Relaxed point defects in Y2Te2S (R-3m)

Each is one defect in a periodic cell, named by the atoms that it adds and removes. Nearby atoms may have rearranged, and its site needn't be the most stable one. Unless it was free, the lattice is the bulk crystal's, which may come from another functional.

One S vacancy (S9Te20Y20, charge +2), relaxed in r2SCAN+rVV10:
49
Lattice="10.451 -3.6203 0 -4.1804 2.4136 -10.0539 0 14.4813 0" pbc="T T T"
S -0.009 9.653 -10.052
S 2.047 13.267 -10.046
Y 2.126 1.234 -8.356
Y 6.296 1.472 -8.362
Y 0.028 4.826 -8.354
Y 6.261 8.401 -8.355
Y 4.159 4.875 -8.335
Y 2.076 8.385 -8.345
Y -2.055 8.496 -8.346
Y 3.961 11.923 -8.335
Y -0.028 12.019 -8.344
Y -1.852 15.548 -8.32
Te 4.291 -0.051 -6.842
Te -2.16 3.562 -6.827
Te 6.28 10.926 -6.827
Te 2.09 3.606 -6.627
Te 6.284 3.71 -6.597
Te -0.016 7.207 -6.646
Te 4.179 7.25 -6.617
Te 2.017 10.784 -6.572
Te -2.101 10.874 -6.603
Te 0.108 14.417 -6.565
Te 6.166 -1.147 -3.493
Te 8.374 2.398 -3.456
Te 4.252 2.486 -3.485
Te -0.013 9.562 -3.459
Te 2.091 6.021 -3.442
Te 6.287 6.066 -3.415
Te 4.182 9.666 -3.43
Te -0.007 2.342 -3.23
Te 8.43 9.708 -3.237
Te 1.983 13.327 -3.213
Y 8.125 -2.281 -1.737
Y 2.31 1.348 -1.718
Y 6.3 1.25 -1.715
Y 8.324 4.776 -1.714
Y 0.009 4.868 -1.703
Y 4.195 4.886 -1.715
Y 2.114 8.397 -1.724
Y 6.244 8.447 -1.704
Y -0.025 11.801 -1.697
Y 4.146 12.038 -1.701
S 4.229 0.001 -0.013
S 8.337 0.054 0
S 6.279 3.619 -0.006
S 2.129 3.689 -0.004
S 0 7.239 -0.002
S 8.324 7.171 0
S 2.115 10.806 -0.005

One S vacancy (S9Te20Y20, charge +1, atomic moments summing to 0.4 μB), loosely relaxed in r2SCAN+rVV10:
49
Lattice="10.451 -3.6203 0 -4.1804 2.4136 -10.0539 0 14.4813 0" pbc="T T T"
S 2.065 13.269 -10.052
Y 2.117 1.222 -8.36
Y 6.286 1.345 -8.371
Y 0.008 4.816 -8.353
Y 4.166 4.855 -8.353
Y 2.086 8.407 -8.353
Y 6.266 8.423 -8.355
Y -2.064 8.477 -8.356
Y -0.012 12.034 -8.36
Y 4.07 11.988 -8.352
Y -1.961 15.608 -8.348
Te 4.24 -0.03 -6.751
Te -2.129 3.577 -6.741
Te -0.009 7.214 -6.652
Te 6.279 10.886 -6.736
Te 2.092 3.608 -6.642
Te 6.279 3.664 -6.641
Te 4.18 7.238 -6.634
Te 2.062 10.815 -6.62
Te -2.092 10.867 -6.63
Te 0.056 14.44 -6.62
Te 6.217 -1.169 -3.438
Te 8.364 2.403 -3.429
Te 4.212 2.455 -3.438
Te 2.092 6.032 -3.424
Te 6.279 6.059 -3.404
Te -0.007 9.607 -3.416
Te 4.179 9.662 -3.419
Te -0.006 2.385 -3.32
Te 8.401 9.695 -3.318
Te 2.032 13.302 -3.306
Y 8.233 -2.336 -1.71
Y 6.284 1.237 -1.698
Y 2.203 1.284 -1.706
Y 0.005 4.848 -1.703
Y 8.335 4.794 -1.702
Y 4.185 4.863 -1.705
Y 2.106 8.416 -1.706
Y 6.264 8.456 -1.705
Y -0.014 11.927 -1.687
Y 4.154 12.048 -1.699
S 4.208 0.001 -0.006
S 8.347 0.027 -0.001
S 6.274 3.619 -0.002
S 2.114 3.661 -0.001
S 0.001 7.239 -0.002
S 4.178 7.239 -0.002
S 8.338 7.197 -0.003
S 2.105 10.831 -0.003

One Te vacancy (S10Te19Y20, charge +2), relaxed in r2SCAN+rVV10:
49
Lattice="10.451 -3.6203 0 -4.1804 2.4136 -10.0539 0 14.4813 0" pbc="T T T"
S -4.141 16.87 -10.049
Y 2.115 1.203 -8.358
Y -2.081 8.45 -8.384
Y 6.25 8.416 -8.356
Y 2.093 8.47 -8.372
Y 6.317 1.215 -8.331
Y 4.204 4.841 -8.34
Y 0.004 4.854 -8.33
Y -0.003 12.031 -8.33
Y 4.203 12.04 -8.329
Y -2.078 15.668 -8.293
Te 4.217 -0.017 -6.655
Te 2.103 3.613 -6.669
Te 6.284 3.62 -6.665
Te 4.16 7.233 -6.653
Te 0.009 7.256 -6.666
Te -2.099 10.842 -6.662
Te 2.107 10.858 -6.652
Te 0.029 14.459 -6.654
Te -2.065 3.612 -6.635
Te 6.28 10.829 -6.635
Te 2.055 6.019 -3.452
Te -0.005 9.656 -3.46
Te -0.046 2.377 -3.399
Te 4.238 2.373 -3.425
Te 8.31 2.363 -3.417
Te 6.26 6.075 -3.428
Te 4.193 9.737 -3.409
Te 8.341 9.762 -3.424
Te 2.18 13.265 -3.402
Y -0.024 12.04 -1.753
Y 2.156 1.205 -1.707
Y -0.016 4.807 -1.706
Y 4.154 4.868 -1.745
Y 8.363 4.859 -1.747
Y 2.064 8.404 -1.742
Y 6.265 8.473 -1.713
Y 6.28 1.439 -1.555
Y 8.578 -2.531 -1.521
Y 3.991 11.947 -1.536
S 4.248 -0.034 -0.08
S 8.303 -0.032 -0.086
S 6.284 10.93 -0.078
S 2.104 3.615 -0.016
S 6.272 3.646 -0.016
S 0 7.244 -0.033
S 4.182 7.245 -0.036
S 8.375 7.243 -0.034
S 2.064 10.852 -0.013

One Y vacancy (S10Te20Y19, charge -3), relaxed in r2SCAN+rVV10:
49
Lattice="10.451 -3.6203 0 -4.1804 2.4136 -10.0539 0 14.4813 0" pbc="T T T"
S -2.112 13.265 -10.048
S 6.254 13.27 -10.041
Y 4.15 4.758 -8.367
Y -2.079 8.431 -8.394
Y 6.268 8.447 -8.37
Y 2.096 8.45 -8.374
Y 0.045 12.129 -8.35
Y 6.194 1.19 -8.342
Y 0.025 4.756 -8.344
Y 4.161 12.149 -8.334
Y -2.008 15.686 -8.321
Te 4.092 0.047 -6.767
Te 2.109 3.482 -6.844
Te 0.129 14.526 -6.811
Te 6.298 3.629 -6.668
Te 0.006 7.235 -6.687
Te 4.18 7.221 -6.69
Te -2.082 10.84 -6.698
Te 2.091 10.827 -6.653
Te 6.272 10.843 -6.682
Te -2.107 3.631 -6.644
Te -0.055 2.389 -3.399
Te 4.214 2.39 -3.373
Te 8.302 2.409 -3.359
Te 6.28 6.031 -3.407
Te 2.108 6.057 -3.43
Te -0.008 9.666 -3.386
Te 4.172 9.725 -3.358
Te 8.383 9.711 -3.377
Te 2.121 13.251 -3.352
Te 6.241 -1.194 -3.295
Y 2.073 1.213 -1.694
Y 0 4.807 -1.716
Y 4.172 4.813 -1.708
Y 8.353 4.821 -1.682
Y 2.093 8.446 -1.694
Y 6.277 8.464 -1.704
Y -0.001 12.089 -1.672
Y 8.334 -2.393 -1.555
Y 6.259 1.165 -1.526
Y 4.205 12.094 -1.517
S 3.998 0.106 -0.068
S 8.534 0.09 -0.082
S 6.28 10.671 -0.068
S 2.101 3.648 -0.024
S 6.275 3.651 -0.008
S 4.184 7.214 -0.022
S 8.368 7.212 -0.012
S 0.03 7.263 -0.031

One Y vacancy (S10Te20Y19, charge -2, atomic moments summing to 0.6 μB), relaxed in r2SCAN+rVV10:
49
Lattice="10.451 -3.6203 0 -4.1804 2.4136 -10.0539 0 14.4813 0" pbc="T T T"
S 6.233 -1.192 -10.035
S 2.103 6.037 -10.04
S 4.177 9.643 -10.04
S -2.128 13.266 -10.034
Y 6.247 1.251 -8.399
Y 0.042 4.695 -8.352
Y 4.223 4.762 -8.394
Y -2.047 8.432 -8.385
Y 2.099 8.44 -8.362
Y 4.1 12.184 -8.351
Y 6.267 8.466 -8.34
Y 0.027 12.125 -8.349
Y -2.037 15.68 -8.33
Te 2.196 3.277 -6.863
Te 3.985 0.234 -6.787
Te 0.059 14.503 -6.778
Te 6.324 3.634 -6.657
Te 0.031 7.161 -6.68
Te 4.176 7.183 -6.679
Te -2.09 10.834 -6.683
Te 6.207 10.903 -6.678
Te -2.133 3.633 -6.65
Te 2.088 10.835 -6.646
Te -0.036 2.392 -3.417
Te 4.216 2.402 -3.369
Te 8.31 2.421 -3.365
Te 6.286 6.032 -3.395
Te 2.133 6.064 -3.424
Te -0.006 9.665 -3.376
Te 8.379 9.704 -3.382
Te 2.105 13.244 -3.351
Te 6.234 -1.193 -3.311
Te 4.169 9.72 -3.347
Y 0.014 4.814 -1.751
Y 2.079 1.209 -1.707
Y 4.188 4.816 -1.698
Y 8.358 4.825 -1.675
Y 2.091 8.45 -1.682
Y 6.277 8.466 -1.701
Y -0.016 12.087 -1.665
Y 8.34 -2.391 -1.595
Y 6.266 1.17 -1.556
Y 4.199 12.096 -1.528
S 4.005 0.097 -0.063
S 8.559 0.097 -0.098
S 6.278 10.693 -0.063
S 2.118 3.631 -0.011
S 4.186 7.209 0
S 0.033 7.258 -0.009

One interstitial S atom (S11Te20Y20, charge -2), loosely relaxed in r2SCAN+rVV10:
51
Lattice="10.451 -3.6203 0 -4.1804 2.4136 -10.0539 0 14.4813 0" pbc="T T T"
S -0.062 2.343 -10.002
S 4.158 2.399 -10.029
S -4.164 2.487 -10.018
S 1.624 5.752 -10.043
S -2.123 5.957 -10.004
S -3.687 9.37 -10.041
S 0.09 9.657 -10.039
S -2.09 13.258 -10.021
S 2.061 13.363 -10.014
S 4.199 7.239 -9.856
Y 2.227 8.381 -8.459
Y 6.173 8.364 -8.455
Y 4.197 4.978 -8.438
Y 2.09 1.23 -8.333
Y 6.255 1.232 -8.315
Y -0.07 4.763 -8.258
Y -1.977 8.409 -8.255
Y 0.003 12.05 -8.342
Y 4.191 12.151 -8.274
Y -2.107 15.636 -8.33
Te 2.141 3.639 -6.67
Te 6.258 3.656 -6.663
Te 2.104 10.816 -6.694
Te 6.257 10.786 -6.677
Te -2.102 10.878 -6.663
Te 4.161 0.075 -6.583
Te -2.182 3.529 -6.6
Te 0.141 7.201 -6.625
Te 0.008 14.465 -6.642
Te 4.194 7.252 -6.485
Te 8.338 2.182 -3.412
Te 0.006 2.391 -3.359
Te 4.139 2.395 -3.411
Te 2.074 5.996 -3.396
Te 6.08 6.16 -3.401
Te 4.194 9.698 -3.356
Te 8.357 9.736 -3.414
Te 0.229 9.798 -3.412
Te 2.103 13.315 -3.358
Te 6.218 -1.226 -3.342
Y 8.38 4.838 -2.346
Y 8.337 -2.368 -1.651
Y -0.047 12.179 -1.65
Y 2.068 1.203 -1.633
Y 6.168 1.192 -1.634
Y 4.142 4.741 -1.647
Y 0.063 4.804 -1.621
Y 2.172 8.36 -1.646
Y 6.304 8.537 -1.638
Y 4.138 12.057 -1.623
S 8.362 7.785 -0.017

One interstitial Te atom (S10Te21Y20, charge -2), loosely relaxed in r2SCAN+rVV10:
51
Lattice="10.451 -3.6203 0 -4.1804 2.4136 -10.0539 0 14.4813 0" pbc="T T T"
S -3.452 9.496 -10
S 0.162 9.655 -10.035
S 4.207 10.056 -9.983
S -2.055 13.235 -9.995
S 6.263 -1.142 -9.941
S -0.105 2.386 -9.851
S 4.157 2.49 -9.908
S -2.232 5.997 -9.907
S 2.087 13.34 -9.942
S 1.236 5.836 -9.744
Y 6.099 8.235 -8.682
Y 2.249 8.29 -8.59
Y 2.048 1.238 -8.283
Y 6.231 1.186 -8.267
Y 4.097 4.908 -8.279
Y -1.89 8.366 -8.314
Y 0.077 12.035 -8.309
Y -2.128 15.566 -8.274
Y 4.201 12.08 -8.195
Y -0.212 4.645 -7.975
Te 6.258 10.602 -6.699
Te 2.095 10.718 -6.668
Te -2.124 10.864 -6.661
Te 6.293 3.656 -6.605
Te 4.212 7.272 -6.554
Te 0 14.415 -6.566
Te 4.116 0.061 -6.534
Te 2.096 3.579 -6.494
Te 0.159 7.231 -6.486
Te -2.379 3.4 -6.444
Y 8.425 4.866 -4.568
Te 8.396 2.082 -3.604
Te 2.062 6.032 -3.406
Te 6.091 6.186 -3.351
Te 8.402 9.797 -3.35
Te 4.181 2.415 -3.321
Te 0.239 9.83 -3.288
Te 4.303 9.806 -3.349
Te 2.128 13.372 -3.269
Te 0.023 2.465 -3.221
Te 6.249 -1.028 -3.122
Y 2.282 8.418 -1.689
Y 8.353 -2.324 -1.557
Y 4.112 4.802 -1.643
Y -0.002 4.983 -1.572
Y 6.356 8.539 -1.62
Y -0.034 12.191 -1.589
Y 2.098 1.248 -1.516
Y 6.38 1.551 -1.519
Y 4.168 12.119 -1.544
Te 8.258 4.41 -0.54

One interstitial Y atom (S10Te20Y21, charge +3), loosely relaxed in r2SCAN+rVV10:
51
Lattice="10.451 -3.6203 0 -4.1804 2.4136 -10.0539 0 14.4813 0" pbc="T T T"
S 0.033 9.642 -9.954
S 6.271 -1.209 -9.939
S -0.021 2.388 -9.941
S 4.187 2.43 -9.941
S -2.089 5.996 -9.944
S 2.055 6.047 -9.929
S 6.275 6.027 -9.937
S 4.174 9.689 -9.933
S -2.096 13.257 -9.935
S 2.113 13.297 -9.937
Y -2.076 8.442 -8.485
Y 6.275 1.106 -8.28
Y -0.028 4.706 -8.263
Y 4.096 4.85 -8.269
Y 6.226 8.508 -8.264
Y 0.096 12.128 -8.291
Y 2.116 1.202 -8.223
Y 2.14 8.52 -8.246
Y 4.206 12.1 -8.193
Y -2.075 15.651 -8.22
Te 6.25 3.596 -6.652
Te -2.067 10.881 -6.652
Te 0.029 7.197 -6.634
Te 4.208 0.019 -6.502
Te -2.1 3.592 -6.519
Te 2.088 3.619 -6.525
Te 4.175 7.231 -6.548
Te 6.281 10.84 -6.506
Te 2.094 10.871 -6.516
Te 0.019 14.458 -6.528
Y 8.368 4.829 -4.909
Te 6.25 -1.187 -3.297
Te -0.007 2.432 -3.32
Te 4.175 2.399 -3.302
Te 2.094 6.04 -3.283
Te 4.183 9.653 -3.301
Te 8.368 9.682 -3.298
Te 2.063 13.251 -3.313
Te 8.333 2.393 -3.171
Te 6.246 6.073 -3.182
Te 0.029 9.683 -3.175
Y 8.349 -2.375 -1.604
Y 2.061 1.173 -1.627
Y 0.044 4.768 -1.564
Y 4.125 4.753 -1.576
Y 2.175 8.418 -1.557
Y 6.299 8.568 -1.563
Y 4.156 12.067 -1.601
Y 6.175 1.141 -1.535
Y -0.004 12.165 -1.542
Y 8.35 4.832 -1.338

One interstitial Y atom (S10Te20Y21, charge +2, atomic moments summing to 0.6 μB), loosely relaxed in r2SCAN+rVV10:
51
Lattice="10.451 -3.6203 0 -4.1804 2.4136 -10.0539 0 14.4813 0" pbc="T T T"
S 0.039 9.646 -9.957
S 6.27 -1.207 -9.94
S -0.021 2.383 -9.943
S 4.185 2.433 -9.94
S -2.089 5.995 -9.943
S 2.051 6.04 -9.922
S 6.272 6.032 -9.939
S 4.179 9.69 -9.935
S -2.096 13.253 -9.936
S 2.112 13.302 -9.934
Y -2.082 8.445 -8.45
Y 6.282 1.112 -8.285
Y -0.027 4.715 -8.278
Y 4.107 4.869 -8.28
Y 2.159 8.498 -8.269
Y 6.217 8.48 -8.286
Y 0.09 12.109 -8.294
Y 2.121 1.203 -8.233
Y 4.202 12.083 -8.22
Y -2.077 15.649 -8.226
Te 6.232 3.586 -6.645
Te 0.041 7.195 -6.641
Te -2.068 10.903 -6.635
Te 4.205 -0.003 -6.519
Te -2.094 3.592 -6.524
Te 2.088 3.621 -6.542
Te 4.19 7.236 -6.53
Te 6.277 10.836 -6.529
Te 2.093 10.858 -6.527
Te 0.023 14.461 -6.541
Y 8.361 4.827 -4.912
Te 6.243 -1.191 -3.285
Te -0.005 2.435 -3.293
Te 4.177 2.414 -3.295
Te 2.082 6.036 -3.291
Te 4.184 9.651 -3.282
Te 8.365 9.681 -3.299
Te 2.065 13.274 -3.301
Te 8.34 2.371 -3.188
Te 6.232 6.081 -3.181
Te 0.04 9.687 -3.181
Y 8.347 -2.376 -1.598
Y 2.069 1.189 -1.603
Y 4.113 4.774 -1.554
Y 4.149 12.068 -1.59
Y 6.181 1.162 -1.532
Y 0.053 4.792 -1.537
Y 2.165 8.403 -1.544
Y 6.298 8.558 -1.545
Y -0.012 12.159 -1.538
Y 8.353 4.827 -1.374

S in place of one Y atom (S11Te20Y19, charge +1), relaxed in r2SCAN+rVV10:
50
Lattice="10.451 -3.6203 0 -4.1804 2.4136 -10.0539 0 14.4813 0" pbc="T T T"
S 6.226 13.282 -10.05
S 2.082 6.006 -10.038
S 0.007 9.617 -10.043
S 4.194 9.62 -10.034
S -4.144 9.663 -10.04
S -2.098 13.27 -10.023
Y 6.243 1.308 -8.462
Y 4.269 4.793 -8.458
Y -0.102 4.778 -8.441
Y 2.113 8.369 -8.359
Y 0.087 12.001 -8.446
Y 4.122 12.003 -8.428
Y -2.143 15.778 -8.449
Y -2.04 8.459 -8.339
Y 6.301 8.455 -8.343
S 2.079 1.19 -7.607
Te -2.211 3.635 -6.665
Te 6.291 3.628 -6.654
Te 0.028 7.124 -6.653
Te 4.197 7.133 -6.66
Te 2.11 10.807 -6.651
Te 6.282 10.915 -6.656
Te 4.067 0.049 -6.594
Te 2.072 3.495 -6.621
Te -2.005 10.922 -6.648
Te 0.065 14.511 -6.619
Te 6.224 -1.203 -3.363
Te -0.064 2.404 -3.417
Te 4.198 2.412 -3.387
Te 8.31 2.415 -3.391
Te 6.286 6.022 -3.416
Te 2.117 6.058 -3.437
Te -0.005 9.645 -3.401
Te 4.175 9.697 -3.375
Te 8.371 9.684 -3.405
Te 2.096 13.232 -3.378
Y 2.068 1.201 -1.751
Y -0.005 4.833 -1.761
Y 4.188 4.83 -1.726
Y 8.356 4.818 -1.707
Y 2.09 8.446 -1.709
Y 6.274 8.444 -1.735
Y -0.012 12.05 -1.71
Y 8.313 -2.403 -1.641
Y 6.255 1.178 -1.621
Y 4.185 12.075 -1.595
S 4.014 0.078 -0.024
S 8.49 0.075 -0.043
S 2.087 3.642 -0.008
S 6.291 10.699 -0.013

S in place of one Y atom (S11Te20Y19, charge -1), relaxed in r2SCAN+rVV10:
50
Lattice="10.451 -3.6203 0 -4.1804 2.4136 -10.0539 0 14.4813 0" pbc="T T T"
Y 0.062 12.035 -8.454
Y 4.131 12.055 -8.453
Y 6.229 1.253 -8.429
Y -0.025 4.783 -8.435
Y 4.22 4.796 -8.44
Y -2.073 8.445 -8.424
Y 2.11 8.411 -8.403
Y 6.309 8.462 -8.397
Y -2.081 15.745 -8.417
S 2.104 1.196 -7.115
Te 6.288 3.631 -6.689
Te -2.12 3.652 -6.69
Te 0.003 7.214 -6.716
Te 4.219 7.218 -6.71
Te 2.103 10.819 -6.696
Te -2.046 10.854 -6.707
Te 6.266 10.903 -6.709
Te -0.103 14.374 -6.651
Te 4.266 -0.093 -6.601
Te 2.11 3.777 -6.623
Te 6.257 -1.198 -3.358
Te -0.043 2.4 -3.427
Te 4.202 2.408 -3.408
Te 8.316 2.412 -3.399
Te 6.275 6.031 -3.436
Te 2.103 6.065 -3.436
Te -0.014 9.665 -3.429
Te 4.168 9.712 -3.401
Te 8.37 9.698 -3.405
Te 2.112 13.256 -3.402
Y -0.006 4.819 -1.753
Y 6.269 8.465 -1.753
Y 2.081 1.209 -1.74
Y 4.175 4.826 -1.74
Y 8.355 4.826 -1.725
Y 2.084 8.462 -1.733
Y 0.003 12.076 -1.725
Y 8.329 -2.393 -1.626
Y 6.259 1.173 -1.612
Y 4.203 12.098 -1.601
S 4.033 0.083 -0.06
S 8.495 0.077 -0.077
S 6.281 10.71 -0.07
S 10.437 -3.611 -0.02
S 2.087 3.635 -0.029
S 6.278 3.624 -0.036
S 4.183 7.219 -0.045
S 8.378 7.22 -0.028
S 0.024 7.265 -0.034
S 2.075 10.87 -0.03

Te in place of one Y atom (S10Te21Y19, charge +1), relaxed in r2SCAN+rVV10:
50
Lattice="10.451 -3.6203 0 -4.1804 2.4136 -10.0539 0 14.4813 0" pbc="T T T"
S -2.089 13.28 -10.048
Y 6.274 1.298 -8.456
Y 4.27 4.826 -8.453
Y -2.139 15.769 -8.45
Y -0.078 4.812 -8.443
Y 2.116 8.394 -8.38
Y -2.05 8.463 -8.37
Y 6.303 8.455 -8.375
Y 0.063 12.004 -8.446
Y 4.137 12.003 -8.437
Te 2.091 1.202 -7.738
Te -2.154 3.631 -6.672
Te 6.289 3.628 -6.669
Te 0.022 7.176 -6.675
Te 4.207 7.177 -6.673
Te 2.106 10.824 -6.668
Te -2.032 10.894 -6.669
Te 6.277 10.893 -6.68
Te 4.246 -0.041 -6.521
Te 2.088 3.693 -6.539
Te -0.085 14.433 -6.546
Te 6.249 -1.198 -3.371
Te -0.058 2.419 -3.424
Te 4.202 2.416 -3.403
Te 8.317 2.418 -3.409
Te 6.283 6.027 -3.436
Te 2.119 6.073 -3.445
Te -0.006 9.656 -3.424
Te 4.178 9.707 -3.402
Te 8.365 9.69 -3.412
Te 2.103 13.251 -3.396
Y 2.068 1.214 -1.761
Y 0.004 4.848 -1.768
Y 6.266 8.442 -1.752
Y 8.328 -2.4 -1.651
Y 4.191 4.836 -1.74
Y 8.358 4.826 -1.727
Y 2.093 8.465 -1.73
Y -0.006 12.059 -1.73
Y 6.263 1.191 -1.641
Y 4.188 12.081 -1.627
S 4.021 0.091 -0.04
S 8.507 0.088 -0.049
S 2.096 3.646 -0.023
S 6.27 3.606 -0.002
S 4.185 7.215 -0.014
S 8.376 7.218 -0.007
S 0.034 7.26 -0.015
S 6.288 10.698 -0.032
S 10.418 10.872 -0.012

Te in place of one Y atom (S10Te21Y19, charge -1), loosely relaxed in r2SCAN+rVV10:
50
Lattice="10.451 -3.6203 0 -4.1804 2.4136 -10.0539 0 14.4813 0" pbc="T T T"
Y 4.234 4.831 -8.453
Y 0.039 12.019 -8.466
Y 4.123 12.036 -8.468
Y 6.273 1.255 -8.447
Y -0.022 4.816 -8.447
Y -2.095 8.445 -8.447
Y 2.104 8.428 -8.411
Y 6.307 8.461 -8.423
Y -2.112 15.74 -8.436
Te 2.082 1.232 -7.173
Te -2.074 3.641 -6.693
Te 6.274 3.619 -6.692
Te -0.024 7.259 -6.73
Te 4.228 7.263 -6.718
Te -2.078 10.827 -6.718
Te 2.089 10.831 -6.695
Te 6.242 10.887 -6.721
Te 4.444 -0.187 -6.555
Te -0.307 14.262 -6.586
Te 2.125 4.028 -6.547
Te 6.267 -1.201 -3.353
Te -0.046 2.405 -3.431
Te 4.203 2.413 -3.409
Te 8.315 2.42 -3.405
Te 6.267 6.035 -3.447
Te 2.097 6.093 -3.42
Te -0.022 9.67 -3.433
Te 4.161 9.716 -3.408
Te 8.347 9.699 -3.385
Te 2.108 13.262 -3.414
Y 2.076 1.213 -1.75
Y -0.011 4.829 -1.755
Y 4.174 4.837 -1.744
Y 8.342 4.835 -1.735
Y 2.077 8.49 -1.73
Y 6.248 8.46 -1.746
Y -0.003 12.086 -1.729
Y 8.332 -2.383 -1.618
Y 6.263 1.177 -1.613
Y 4.199 12.104 -1.61
S 4.028 0.088 -0.07
S 8.504 0.077 -0.075
S 6.269 10.716 -0.076
S 2.091 3.638 -0.042
S 6.279 3.625 -0.039
S 4.172 7.216 -0.049
S 8.365 7.224 -0.041
S 0.016 7.276 -0.049
S 2.077 10.882 -0.037
S 10.433 10.868 -0.029

Te in place of one Y atom (S10Te21Y19, charge -3), loosely relaxed in r2SCAN+rVV10:
50
Lattice="10.451 -3.6203 0 -4.1804 2.4136 -10.0539 0 14.4813 0" pbc="T T T"
S 2.107 6.066 -10.024
Y 6.259 1.153 -8.388
Y -2.116 8.408 -8.449
Y 2.091 8.439 -8.394
Y 6.279 8.426 -8.442
Y 0.04 12.077 -8.406
Y 4.147 12.123 -8.396
Y -2.058 15.645 -8.374
Y 0.063 4.703 -8.333
Y 4.108 4.685 -8.33
Te 2.054 2.425 -8.148
Te 4.224 -0.053 -6.711
Te -2.063 3.572 -6.662
Te 6.284 3.573 -6.679
Te -0.051 7.283 -6.727
Te 4.226 7.277 -6.737
Te -2.108 10.804 -6.747
Te 2.086 10.826 -6.686
Te 6.239 10.814 -6.732
Te -0.033 14.383 -6.741
Te 2.13 4.196 -6.09
Te -0.088 2.356 -3.496
Te 2.069 13.206 -3.451
Te 6.29 5.998 -3.409
Te 2.191 6.109 -3.402
Te -0.021 9.62 -3.411
Te 4.156 9.689 -3.39
Te 8.348 9.68 -3.421
Te 6.234 -1.183 -3.29
Te 4.279 2.342 -3.321
Te 8.257 2.353 -3.312
Y 2.021 1.189 -1.805
Y 0.046 4.782 -1.812
Y 4.22 4.766 -1.678
Y 8.353 4.786 -1.678
Y 2.083 8.486 -1.676
Y 6.262 8.451 -1.722
Y -0.027 12.065 -1.732
Y 8.339 -2.418 -1.603
Y 4.155 12.088 -1.595
Y 6.261 1.071 -1.365
S 3.798 0.014 -0.202
S 8.747 0.009 -0.184
S 0.019 7.226 -0.062
S 6.257 10.69 -0.089
S 2.139 3.599 -0.045
S 4.167 7.2 -0.048
S 8.356 7.203 -0.044
S 2.055 10.845 -0.044
S 10.419 10.826 -0.038

Te in place of one Y atom (S10Te21Y19, charge -2, atomic moments summing to 0.6 μB), loosely relaxed in r2SCAN+rVV10:
50
Lattice="10.451 -3.6203 0 -4.1804 2.4136 -10.0539 0 14.4813 0" pbc="T T T"
S 2.103 6.027 -10.011
Y 6.269 1.174 -8.395
Y 4.135 4.708 -8.35
Y -2.104 8.418 -8.426
Y 2.093 8.427 -8.39
Y 6.281 8.44 -8.427
Y 0.064 12.08 -8.431
Y 4.141 12.104 -8.401
Y -2.117 15.71 -8.417
Y 0.076 4.692 -8.342
Te 2.058 2.242 -8.042
Te 0.032 14.51 -6.769
Te 4.275 -0.09 -6.685
Te -2.057 3.594 -6.662
Te 6.284 3.589 -6.671
Te 4.224 7.235 -6.719
Te -0.037 7.26 -6.719
Te 2.079 10.827 -6.688
Te 6.272 10.821 -6.716
Te -2.06 10.859 -6.735
Te 2.121 4.135 -6.108
Te -0.097 2.383 -3.486
Te 2.06 13.218 -3.465
Te 6.281 5.995 -3.406
Te 2.174 6.096 -3.403
Te -0.027 9.611 -3.415
Te 4.153 9.685 -3.399
Te 8.339 9.676 -3.432
Te 6.225 -1.191 -3.317
Te 4.271 2.345 -3.336
Te 8.255 2.358 -3.316
Y 2.023 1.195 -1.815
Y 0.034 4.796 -1.792
Y 4.209 4.761 -1.679
Y 8.349 4.788 -1.681
Y 6.259 8.447 -1.732
Y 2.081 8.479 -1.684
Y -0.027 12.06 -1.745
Y 8.33 -2.419 -1.624
Y 4.142 12.089 -1.622
Y 6.251 1.063 -1.409
S 3.807 0.027 -0.194
S 8.69 0.015 -0.157
S 6.261 10.703 -0.087
S 2.128 3.607 -0.038
S 0.007 7.224 -0.03
S 4.17 7.207 -0.037
S 8.357 7.208 -0.031
S 2.049 10.849 -0.036
S 10.414 10.835 -0.048

Y in place of one S atom (S9Te20Y21, charge +1), relaxed in r2SCAN+rVV10:
50
Lattice="10.451 -3.6203 0 -4.1804 2.4136 -10.0539 0 14.4813 0" pbc="T T T"
S 0.174 2.437 -10.051
S 4.046 9.444 -10.036
S 0.017 9.652 -10.042
S -2.015 13.092 -10.027
Y 6.335 1.671 -8.555
Y 2.15 1.284 -8.352
Y 0.052 4.839 -8.372
Y 4.135 4.877 -8.364
Y 3.773 11.765 -8.404
Y -1.651 15.451 -8.371
Y 2.059 8.331 -8.335
Y 6.264 8.323 -8.333
Y -2.021 8.507 -8.349
Y -0.035 11.972 -8.316
Te 4.455 -0.132 -7.179
Te -2.261 3.514 -7.069
Te 6.292 11.02 -7.097
Te 2.091 3.631 -6.595
Te 6.283 3.775 -6.619
Te -0.043 7.174 -6.598
Te 4.173 7.228 -6.58
Te 1.949 10.668 -6.502
Te -2.122 10.861 -6.548
Te 0.249 14.355 -6.528
Te 4.325 2.604 -3.558
Te 6.02 -1.084 -3.525
Te 8.394 2.411 -3.512
Te 2.099 6.046 -3.477
Te 6.315 6.099 -3.462
Te 4.179 9.648 -3.461
Te -0.009 9.498 -3.442
Te 8.527 9.756 -2.999
Te -0.017 2.24 -2.922
Te 1.819 13.408 -2.898
Y 7.909 -2.191 -1.674
Y 6.31 1.3 -1.741
Y 2.515 1.497 -1.654
Y 8.295 4.766 -1.713
Y 4.214 4.941 -1.725
Y 0.008 4.955 -1.724
Y 2.135 8.399 -1.693
Y 6.218 8.435 -1.687
Y 4.112 11.993 -1.7
Y -0.062 11.609 -1.515
Y 0.004 0.009 -0.005
S 8.28 0.182 -0.028
S 6.257 3.622 -0.018
S 2.232 3.828 -0.025
S 0.001 7.241 -0.003
S 6.094 10.831 -0.002
